Relaxed structures from a DFT study of Si on Y's site next to a vacancy of Y in Y2O3 (Ia-3)

They can include metastable forms, forms that only their symmetry keeps from distorting, and reference structures, such as a clean host or a free molecule. Many lattices were held, and may come from another functional. Learned potentials proposed many of the starting structures, and made any amorphous part.

A supercell with the defect (48 O, 1 Si and 30 Y atoms, charge -2), relaxed in HSE06:
79
Lattice="0 10.6089 0 0 0 -10.6089 -10.6089 0 0" pbc="T T T"
Y -5.351 0.091 -10.582
Y -5.357 5.284 -10.566
Y -8.018 8.277 -10.607
O -3.776 3.911 -9.565
O -1.484 9.249 -9.601
O -9.09 6.695 -9.544
O -6.692 1.301 -9.434
O -6.342 9.086 -9.288
O -3.896 1.02 -9.159
O -1.01 1.461 -9.247
O -4.225 6.824 -9.214
O -9.819 4.003 -9.069
O -1.386 6.384 -9.129
O -9.222 9.594 -9.112
O -6.498 4.466 -8.862
Y -5.365 2.679 -8.324
Y -10.599 7.951 -8.326
Y -7.604 0.023 -7.978
Y -8.319 5.265 -8.002
Y -2.986 5.295 -7.971
Y -2.288 10.605 -7.995
Y -0.006 2.68 -7.617
Y -5.318 7.934 -7.627
O -9.238 1.017 -6.826
O -3.947 9.564 -6.795
O -4.235 3.797 -6.671
O -1.394 4.268 -6.739
O -6.708 6.411 -6.708
O -1.039 9.122 -6.685
O -6.338 1.495 -6.593
O -9.566 6.855 -6.646
O -1.535 1.349 -6.344
O -9.104 3.947 -6.333
O -3.821 6.677 -6.35
O -6.812 9.237 -6.345
Y -0.02 0.097 -5.286
Y -8.031 2.318 -5.32
Y -2.663 2.999 -5.288
Y -10.597 5.313 -5.269
Y -5.322 5.264 -5.325
Y -7.907 7.61 -5.272
Y -2.63 8.289 -5.311
Y -5.313 10.569 -5.323
O -6.814 3.86 -4.268
O -1.499 6.685 -4.257
O -3.886 1.346 -4.248
O -9.821 1.785 -4.235
O -1.097 3.844 -3.901
O -6.327 6.758 -3.921
O -4.249 9.097 -3.931
O -3.948 4.232 -3.828
O -9.216 6.469 -3.827
O -8.791 9.517 -3.809
O -1.34 9.56 -3.813
O -6.945 0.865 -3.649
Y -5.34 2.68 -2.961
Y -0.003 7.947 -2.908
Si -7.993 10.528 -2.72
Y -7.595 5.248 -2.582
Y -2.325 5.277 -2.63
Y -3.013 10.604 -2.64
Y -10.523 2.63 -2.376
Y -5.317 7.917 -2.316
O -8.985 0.793 -1.755
O -9.358 4.344 -1.708
O -6.938 9.647 -1.741
O -1.353 1.027 -1.502
O -6.09 4.026 -1.531
O -3.945 6.389 -1.495
O -4.249 1.482 -1.393
O -1.128 6.752 -1.415
O -1.493 3.892 -1.051
O -9.811 8.766 -1.105
O -3.903 9.242 -1.066
O -6.806 6.743 -1.041
Y -10.546 10.542 -0.093
Y -2.613 2.296 -0.005
Y -10.549 5.25 -0.042
Y -2.658 7.606 -0.011

A supercell with the defect (48 O, 1 Si and 30 Y atoms, charge -2), relaxed in PBEsol:
79
Lattice="0 10.6089 0 0 0 -10.6089 -10.6089 0 0" pbc="T T T"
Y -5.349 0.089 -10.581
Y -5.357 5.284 -10.562
Y -8.015 8.279 -10.606
O -3.783 3.908 -9.563
O -1.478 9.247 -9.603
O -9.098 6.696 -9.545
O -6.69 1.3 -9.427
O -6.338 9.088 -9.286
O -3.894 1.016 -9.16
O -1.01 1.457 -9.244
O -4.222 6.818 -9.212
O -9.826 4.008 -9.072
O -1.388 6.386 -9.136
O -9.219 9.592 -9.113
O -6.504 4.456 -8.865
Y -5.361 2.676 -8.321
Y -10.6 7.951 -8.33
Y -7.597 0.017 -7.973
Y -8.326 5.265 -8.002
Y -2.988 5.295 -7.972
Y -2.282 10.604 -7.995
Y -0.006 2.68 -7.613
Y -5.315 7.935 -7.622
O -9.233 1.017 -6.822
O -3.943 9.565 -6.788
O -4.233 3.803 -6.672
O -1.393 4.268 -6.74
O -6.709 6.414 -6.714
O -9.565 6.843 -6.651
O -1.04 9.123 -6.689
O -6.333 1.491 -6.588
O -1.527 1.35 -6.344
O -9.111 3.942 -6.334
O -3.824 6.679 -6.35
O -6.802 9.235 -6.343
Y -0.017 0.093 -5.288
Y -8.029 2.315 -5.319
Y -2.662 2.999 -5.289
Y -10.596 5.311 -5.268
Y -5.323 5.266 -5.328
Y -7.909 7.61 -5.276
Y -2.629 8.293 -5.31
Y -5.31 10.569 -5.319
O -6.81 3.865 -4.271
O -1.496 6.682 -4.256
O -3.879 1.347 -4.246
O -9.815 1.776 -4.228
O -1.099 3.839 -3.902
O -6.328 6.76 -3.921
O -4.246 9.1 -3.927
O -3.949 4.232 -3.831
O -9.215 6.469 -3.832
O -8.803 9.507 -3.819
O -1.34 9.558 -3.818
O -6.944 0.875 -3.651
Y -5.338 2.681 -2.968
Y -0.002 7.948 -2.917
Si -8.004 10.53 -2.717
Y -7.591 5.252 -2.586
Y -2.325 5.279 -2.631
Y -3.013 10.603 -2.639
Y -10.53 2.631 -2.372
Y -5.316 7.918 -2.312
O -9.003 0.802 -1.74
O -9.366 4.353 -1.715
O -6.936 9.645 -1.727
O -1.357 1.027 -1.495
O -6.09 4.028 -1.533
O -3.947 6.389 -1.491
O -4.248 1.48 -1.394
O -1.134 6.759 -1.418
O -1.493 3.894 -1.054
O -9.803 8.77 -1.111
O -3.901 9.241 -1.066
O -6.802 6.74 -1.04
Y -10.548 10.541 -0.092
Y -2.614 2.292 -0.004
Y -10.553 5.258 -0.047
Y -2.66 7.606 -0.012

A supercell with the defect (48 O, 1 Si and 30 Y atoms, charge -2), relaxed in RPBE:
79
Lattice="0 10.6089 0 0 0 -10.6089 -10.6089 0 0" pbc="T T T"
Y -5.376 0.105 -10.601
Y -5.363 5.277 -10.569
Y -8.011 8.277 -10.605
O -3.772 3.911 -9.576
O -1.487 9.257 -9.611
O -6.745 1.332 -9.475
O -9.084 6.689 -9.547
O -6.331 9.091 -9.296
O -1.004 1.469 -9.249
O -4.231 6.831 -9.219
O -3.917 1.011 -9.15
O -9.78 3.958 -9.107
O -1.38 6.374 -9.122
O -9.222 9.599 -9.098
O -6.502 4.462 -8.865
Y -5.372 2.673 -8.331
Y -10.601 7.951 -8.323
Y -7.604 0.033 -7.986
Y -8.315 5.259 -8.006
Y -2.985 5.292 -7.974
Y -2.295 10.603 -7.996
Y 0.001 2.676 -7.625
Y -5.322 7.939 -7.633
O -9.238 1.01 -6.834
O -1.385 4.273 -6.755
O -3.951 9.571 -6.804
O -4.241 3.785 -6.674
O -6.717 6.414 -6.725
O -1.034 9.111 -6.684
O -6.325 1.508 -6.596
O -9.578 6.863 -6.636
O -1.539 1.341 -6.337
O -9.096 3.949 -6.33
O -3.817 6.674 -6.346
O -6.826 9.249 -6.34
Y -0.009 0.082 -5.284
Y -8.025 2.318 -5.32
Y -2.662 2.99 -5.288
Y -10.595 5.309 -5.264
Y -5.327 5.265 -5.332
Y -7.915 7.623 -5.27
Y -2.631 8.283 -5.312
Y -5.31 10.572 -5.322
O -3.869 1.343 -4.254
O -6.826 3.873 -4.273
O -1.509 6.677 -4.262
O -9.812 1.773 -4.224
O -1.093 3.826 -3.899
O -6.321 6.772 -3.927
O -4.253 9.09 -3.933
O -3.959 4.238 -3.817
O -9.214 6.464 -3.811
O -8.791 9.525 -3.817
O -1.334 9.563 -3.806
O -6.927 0.884 -3.642
Y -5.35 2.676 -2.959
Y -0.002 7.952 -2.908
Si -7.99 10.543 -2.71
Y -7.6 5.245 -2.58
Y -2.329 5.274 -2.628
Y -3.002 10.603 -2.639
Y -10.515 2.624 -2.363
Y -5.314 7.92 -2.316
O -8.957 0.829 -1.713
O -9.354 4.341 -1.702
O -6.921 9.651 -1.732
O -1.343 1.019 -1.506
O -6.128 3.981 -1.497
O -3.952 6.379 -1.504
O -4.249 1.494 -1.396
O -1.126 6.763 -1.412
O -9.802 8.779 -1.108
O -3.893 9.248 -1.059
O -1.498 3.893 -1.041
O -6.813 6.734 -1.036
Y -10.53 10.562 -0.083
Y -2.616 2.294 -0.005
Y -10.543 5.246 -0.041
Y -2.66 7.615 -0.012

A supercell with the defect (48 O, 1 Si and 30 Y atoms, charge -2), relaxed in r2SCAN:
79
Lattice="0 10.6089 0 0 0 -10.6089 -10.6089 0 0" pbc="T T T"
Y -5.365 0.094 -10.596
Y -5.358 5.285 -10.565
Y -8.013 8.278 -10.607
O -3.778 3.908 -9.568
O -1.479 9.252 -9.607
O -6.717 1.313 -9.45
O -9.094 6.698 -9.545
O -6.336 9.091 -9.291
O -3.906 1.014 -9.158
O -1.007 1.46 -9.246
O -4.227 6.824 -9.214
O -9.811 3.993 -9.081
O -1.387 6.381 -9.131
O -9.219 9.596 -9.109
O -6.5 4.466 -8.861
Y -5.366 2.675 -8.326
Y -10.6 7.954 -8.326
Y -7.602 0.024 -7.98
Y -8.319 5.267 -8.001
Y -2.984 5.292 -7.972
Y -2.292 10.603 -7.995
Y -0.003 2.675 -7.619
Y -5.319 7.937 -7.629
O -9.234 1.01 -6.826
O -3.943 9.566 -6.792
O -4.237 3.793 -6.675
O -1.391 4.269 -6.743
O -6.716 6.413 -6.718
O -1.036 9.123 -6.686
O -6.328 1.498 -6.593
O -9.571 6.856 -6.643
O -1.531 1.347 -6.343
O -9.106 3.945 -6.332
O -3.824 6.677 -6.349
O -6.811 9.241 -6.343
Y -0.011 0.084 -5.284
Y -8.026 2.317 -5.319
Y -2.661 2.992 -5.288
Y -10.596 5.308 -5.265
Y -5.326 5.264 -5.331
Y -7.913 7.621 -5.271
Y -2.631 8.286 -5.311
Y -5.311 10.572 -5.318
O -6.816 3.866 -4.271
O -1.5 6.682 -4.256
O -3.877 1.347 -4.248
O -9.814 1.776 -4.228
O -1.095 3.837 -3.898
O -6.324 6.763 -3.923
O -4.25 9.096 -3.928
O -3.952 4.235 -3.828
O -9.21 6.468 -3.824
O -8.793 9.521 -3.816
O -1.339 9.559 -3.813
O -6.941 0.872 -3.647
Y -5.345 2.675 -2.961
Y -0.002 7.949 -2.911
Si -7.993 10.533 -2.72
Y -7.598 5.252 -2.585
Y -2.331 5.276 -2.63
Y -3.004 10.602 -2.639
Y -10.521 2.627 -2.368
Y -5.316 7.92 -2.316
O -8.981 0.8 -1.746
O -9.364 4.353 -1.712
O -6.934 9.651 -1.739
O -1.352 1.023 -1.5
O -6.104 4.011 -1.519
O -3.948 6.384 -1.492
O -4.248 1.482 -1.398
O -1.128 6.759 -1.415
O -9.802 8.775 -1.111
O -3.899 9.244 -1.062
O -1.495 3.891 -1.05
O -6.806 6.742 -1.041
Y -10.537 10.554 -0.088
Y -2.616 2.295 -0.005
Y -10.551 5.257 -0.043
Y -2.659 7.613 -0.011
